Relaxed surfaces of ZrReSi (P-62m)

Miller indices refer to the conventional cell with roughly a = 6.8 Å, c = 3.6 Å. A slab's termination, or an adsorbate's site, needn't be the most stable one. Unless it was free, the lattice is the bulk crystal's, which may come from another functional.

A (11-21) slab (9 Re, 9 Si and 9 Zr atoms), relaxed in RPBE with the first 9 atoms held:
27
Lattice="7.8284 0 0 -1.6265 7.6575 0 0 0 21.1579" pbc="T T F"
Si 1.525 1.883 9.963
Re 6.164 7.611 9.983
Zr 4.323 5.338 10.436
Re 3.889 2.346 10.569
Re 1.487 4.291 10.569
Zr 6.807 2.644 10.958
Zr 1.172 7.208 10.958
Si 5.439 0.272 11.195
Si -0.864 5.377 11.195
Si 0.069 0.085 7.341
Re 4.714 5.821 7.72
Zr 2.694 3.326 8.078
Re 2.36 0.391 8.27
Re -0.108 2.39 8.27
Zr 5.38 0.69 8.528
Si 5.413 3.495 8.498
Zr -0.443 5.406 8.528
Si 2.294 6.021 8.498
Re 1.488 1.838 12.465
Si 3.022 3.731 12.636
Re 5.42 4.256 12.882
Re 3.037 6.186 12.882
Zr 5.876 7.255 12.916
Zr 4.455 1.478 13.341
Zr 0.52 4.665 13.341
Si 7.052 2.284 13.658
Si 0.769 7.373 13.658

A (11-21) slab (9 Re, 9 Si and 9 Zr atoms), relaxed in RPBE with the first 14 atoms held:
27
Lattice="7.8284 0 0 -1.6265 7.6575 0 0 0 21.1579" pbc="T T F"
Si 0.069 0.085 6.091
Re 4.714 5.821 6.47
Zr 2.694 3.326 6.828
Re 2.36 0.391 7.02
Re -0.108 2.39 7.02
Si 5.413 3.495 7.248
Si 2.294 6.021 7.248
Zr 5.38 0.69 7.278
Zr -0.443 5.406 7.278
Si 1.525 1.883 8.713
Re 6.164 7.611 8.733
Zr 4.323 5.338 9.186
Re 3.889 2.346 9.319
Re 1.487 4.291 9.319
Zr 6.796 2.753 9.622
Zr 1.281 7.219 9.622
Si 5.519 0.287 9.951
Si -0.866 5.458 9.951
Re 1.498 1.849 11.204
Si 3.027 3.737 11.401
Re 5.419 4.289 11.633
Re 3.07 6.192 11.633
Zr 5.904 7.29 11.679
Zr 4.47 1.496 12.071
Zr 0.534 4.683 12.071
Si 7.059 2.316 12.346
Si 0.799 7.386 12.346

A (11-21) slab (9 Re, 9 Si and 9 Zr atoms), relaxed in RPBE with the first 15 atoms held:
27
Lattice="7.8284 0 0 -1.6265 7.6575 0 0 0 21.1579" pbc="T T F"
Si 7.052 2.284 6.25
Si 0.769 7.373 6.25
Zr 4.455 1.478 6.567
Zr 0.52 4.665 6.567
Re 5.42 4.256 7.026
Re 3.037 6.186 7.026
Zr 5.876 7.255 6.992
Si 3.022 3.731 7.272
Re 1.488 1.838 7.443
Si 5.439 0.272 8.713
Si -0.864 5.377 8.713
Zr 6.807 2.644 8.95
Zr 1.172 7.208 8.95
Re 3.889 2.346 9.339
Re 1.487 4.291 9.339
Zr 4.286 5.292 9.488
Si 1.497 1.849 9.844
Re 6.112 7.546 9.88
Zr 5.361 0.68 11.381
Si 5.4 3.475 11.427
Zr -0.449 5.385 11.381
Si 2.277 6.004 11.427
Re 2.337 0.387 11.587
Re -0.107 2.367 11.587
Zr 2.659 3.282 11.802
Re 4.702 5.806 12.18
Si 0.056 0.069 12.528

A (11-21) slab with O added as an adsorbate (1 O, 9 Re, 9 Si and 9 Zr atoms), relaxed in RPBE with the first 15 atoms held:
28
Lattice="7.8284 0 0 -1.6265 7.6575 0 0 0 21.1579" pbc="T T F"
Si 7.052 2.284 6.25
Si 0.769 7.373 6.25
Zr 4.455 1.478 6.567
Zr 0.52 4.665 6.567
Re 5.42 4.256 7.026
Re 3.037 6.186 7.026
Zr 5.876 7.255 6.992
Si 3.022 3.731 7.272
Re 1.488 1.838 7.443
Si 5.439 0.272 8.713
Si -0.864 5.377 8.713
Zr 6.807 2.644 8.95
Zr 1.172 7.208 8.95
Re 3.889 2.346 9.339
Re 1.487 4.291 9.339
Zr 4.293 5.288 9.471
Si 1.503 1.863 9.859
Re 6.107 7.541 9.853
Si 5.477 3.536 11.325
Si 2.28 5.944 11.336
Zr -0.41 5.394 11.374
Zr 5.242 0.772 11.545
Re 2.286 0.37 11.604
Re -0.11 2.367 11.567
Zr 2.828 3.168 11.93
Re 4.668 5.797 12.136
Si 0.007 0.046 12.47
O 3.64 1.448 12.79

A (11-21) slab with O added as an adsorbate (1 O, 9 Re, 9 Si and 9 Zr atoms), relaxed in RPBE with the first 15 atoms held:
28
Lattice="7.8284 0 0 -1.6265 7.6575 0 0 0 21.1579" pbc="T T F"
Si 7.052 2.284 6.25
Si 0.769 7.373 6.25
Zr 4.455 1.478 6.567
Zr 0.52 4.665 6.567
Re 5.42 4.256 7.026
Re 3.037 6.186 7.026
Zr 5.876 7.255 6.992
Si 3.022 3.731 7.272
Re 1.488 1.838 7.443
Si 5.439 0.272 8.713
Si -0.864 5.377 8.713
Zr 6.807 2.644 8.95
Zr 1.172 7.208 8.95
Re 3.889 2.346 9.339
Re 1.487 4.291 9.339
Zr 4.274 5.277 9.47
Si 1.522 1.88 9.874
Re 6.122 7.559 9.878
Si 5.423 3.41 11.247
Si 2.209 6.014 11.247
Zr 5.334 0.626 11.399
Zr -0.496 5.348 11.399
Re 2.265 0.366 11.619
Re -0.113 2.291 11.619
Zr 2.664 3.289 12.002
Re 4.538 5.603 12.353
Si 6.166 7.613 12.491
O 3.623 4.473 13.507

A (11-21) slab with O added as an adsorbate (1 O, 9 Re, 9 Si and 9 Zr atoms), relaxed in RPBE with the first 15 atoms held:
28
Lattice="7.8284 0 0 -1.6265 7.6575 0 0 0 21.1579" pbc="T T F"
Si 7.052 2.284 6.25
Si 0.769 7.373 6.25
Zr 4.455 1.478 6.567
Zr 0.52 4.665 6.567
Re 5.42 4.256 7.026
Re 3.037 6.186 7.026
Zr 5.876 7.255 6.992
Si 3.022 3.731 7.272
Re 1.488 1.838 7.443
Si 5.439 0.272 8.713
Si -0.864 5.377 8.713
Zr 6.807 2.644 8.95
Zr 1.172 7.208 8.95
Re 3.889 2.346 9.339
Re 1.487 4.291 9.339
Zr 4.275 5.279 9.417
Si 1.507 1.861 9.838
Re 6.123 7.56 9.85
Si 5.396 3.478 11.35
Zr 5.336 0.678 11.407
Zr -0.445 5.36 11.407
Si 2.281 6.001 11.351
Re 2.303 0.38 11.58
Re -0.107 2.332 11.58
Zr 2.638 3.258 11.855
Si 0.007 0.009 12.442
Re 4.6 5.68 12.489
O 4.294 5.303 14.141
